Relaxed surfaces of Co4Ga3Ge (Im-3m)

Miller indices refer to the conventional cell with roughly a = 5.7 Å. A slab's termination, or an adsorbate's site, needn't be the most stable one. Unless it was free, the lattice is the bulk crystal's, which may come from another functional.

A (211) slab (40 Co, 30 Ga and 10 Ge atoms), relaxed in r2SCAN:
80
Lattice="8.1844 0 0 0 9.9123 0 0 0 25.5628" pbc="T T F"
Ga 6.192 1.447 7.022
Ga 6.192 6.403 7.022
Co 6.095 3.941 7.199
Co 6.095 8.897 7.199
Ga 0.067 4.659 7.982
Ga 0.067 9.615 7.982
Ge 4.032 4.683 8.057
Ge 4.032 9.639 8.057
Co 4.145 2.18 8.198
Co 4.145 7.136 8.198
Co 8.14 2.179 8.271
Co 8.14 7.135 8.271
Ga 2.055 3.001 9.162
Ga 2.055 7.957 9.162
Co 2.041 0.53 9.256
Co 2.041 5.486 9.256
Co 6.147 0.551 9.429
Ga 6.131 3.032 9.383
Co 6.147 5.507 9.429
Ga 6.131 7.989 9.383
Ge 0.024 1.309 10.462
Ga 4.067 1.314 10.453
Co 0.025 3.813 10.485
Co 4.064 3.803 10.497
Ge 0.024 6.265 10.462
Ga 4.067 6.27 10.453
Co 0.025 8.769 10.485
Co 4.064 8.76 10.497
Co 2.043 2.146 11.634
Ga 2.044 4.619 11.585
Ga 6.137 4.61 11.641
Co 2.043 7.102 11.634
Ga 2.044 9.575 11.585
Ga 6.137 9.566 11.641
Co 6.126 2.14 11.658
Co 6.126 7.096 11.658
Co 0.015 0.452 12.781
Co 4.072 0.452 12.781
Ga 0.005 2.93 12.781
Ge 4.073 2.93 12.781
Co 0.015 5.408 12.781
Co 4.072 5.408 12.781
Ga 0.005 7.886 12.781
Ge 4.073 7.886 12.781
Ga 6.137 1.25 13.922
Co 2.043 3.715 13.928
Co 6.126 3.721 13.904
Ga 6.137 6.206 13.922
Co 2.043 8.671 13.928
Co 6.126 8.677 13.904
Ga 2.044 1.241 13.978
Ga 2.044 6.198 13.978
Co 0.025 2.048 15.077
Co 4.064 2.057 15.066
Ga 4.067 4.546 15.11
Ge 0.024 4.552 15.101
Co 0.025 7.004 15.077
Co 4.064 7.013 15.066
Ge 0.024 9.508 15.101
Ga 4.067 9.503 15.11
Co 6.147 0.354 16.133
Co 6.147 5.31 16.133
Ga 6.131 2.828 16.18
Ga 6.131 7.784 16.18
Co 2.041 0.374 16.307
Co 2.041 5.331 16.307
Ga 2.055 2.859 16.401
Ga 2.055 7.816 16.401
Co 8.14 3.682 17.292
Co 8.14 8.638 17.292
Co 4.145 3.68 17.365
Co 4.145 8.637 17.365
Ge 4.032 1.178 17.506
Ge 4.032 6.134 17.506
Ga 0.067 1.201 17.581
Ga 0.067 6.157 17.581
Co 6.095 1.919 18.364
Co 6.095 6.876 18.364
Ga 6.192 4.413 18.54
Ga 6.192 9.37 18.54
